Relaxed crystal structures

MnInBr3 (Pnma), relaxed in r2SCAN+U+rVV10:
{"group": "Pnma", "cell": {"a": 9.398, "b": 3.961, "c": 15.194}, "sites": [["Mn", "4c", 0.1625, 0.25, 0.056], ["In", "4c", 0.4611, 0.25, 0.8245], ["Br", "4c", 0.0241, 0.25, 0.8967], ["Br", "4c", 0.1707, 0.25, 0.4965], ["Br", "4c", 0.2791, 0.25, 0.2119]]}

Rb2NiMnBr6 (Fm-3m), relaxed in r2SCAN+U+rVV10:
{"group": "Fm-3m", "cell": {"a": 10.433}, "sites": [["Rb", "8c", 0.25, 0.25, 0.25], ["Mn", "4a", 0, 0, 0], ["Ni", "4b", 0.5, 0.5, 0.5], ["Br", "24e", 0.2544, 0, 0]]}

Tl2NiMnBr6 (P21/c), relaxed in r2SCAN+U+rVV10:
{"group": "P2_1/n", "cell": {"a": 7.21, "b": 7.293, "c": 10.408, "beta": 89.97}, "sites": [["Tl", "4e", 0.9879, 0.5488, 0.2505], ["Mn", "2a", 0, 0, 0], ["Ni", "2d", 0, 0, 0.5], ["Br", "4e", 0.0547, 1.0026, 0.2549], ["Br", "4e", 0.2965, 0.2135, 0.9741], ["Br", "4e", 0.2135, 0.704, 0.973]]}

Rb2CuMnBr6 (P4/mnc), relaxed in r2SCAN+U+rVV10:
{"group": "P4/mnc", "cell": {"a": 7.173, "c": 11.187}, "sites": [["Rb", "4d", 0, 0.5, 0.25], ["Cu", "2a", 0, 0, 0], ["Mn", "2b", 0, 0, 0.5], ["Br", "4e", 0, 0, 0.2702], ["Br", "8h", 0.1946, 0.2809, 0]]}

Cs2CuMnBr6 (Cmc21), relaxed in r2SCAN+U+rVV10:
{"group": "Cmc2_1", "cell": {"a": 7.402, "b": 13.199, "c": 12.487}, "sites": [["Cs", "4a", 0, 0.005, 0.5], ["Cs", "4a", 0, 0.6563, 0.7457], ["Cu", "4a", 0, 0.3296, 0.6163], ["Mn", "4a", 0, 0.3219, 0.8737], ["Br", "8b", 0.2378, 0.4013, 0.7342], ["Br", "4a", 0, 0.1557, 0.7622], ["Br", "8b", 0.2359, 0.2555, 0.4999], ["Br", "4a", 0, 0.5161, 0.488]]}

Cs2MnPdBr6 (Fm-3m), relaxed in r2SCAN+U+rVV10:
{"group": "Fm-3m", "cell": {"a": 10.631}, "sites": [["Cs", "8c", 0.25, 0.25, 0.25], ["Mn", "4a", 0, 0, 0], ["Pd", "4b", 0.5, 0.5, 0.5], ["Br", "24e", 0.2492, 0, 0]]}

Rb2NiMnBr6 (I4/m), relaxed in r2SCAN+U+rVV10:
{"group": "I4/m", "cell": {"a": 7.311, "c": 10.58}, "sites": [["Rb", "4d", 0, 0.5, 0.25], ["Ni", "2a", 0, 0, 0], ["Mn", "2b", 0, 0, 0.5], ["Br", "4e", 0, 0, 0.2454], ["Br", "8h", 0.2134, 0.2775, 0]]}
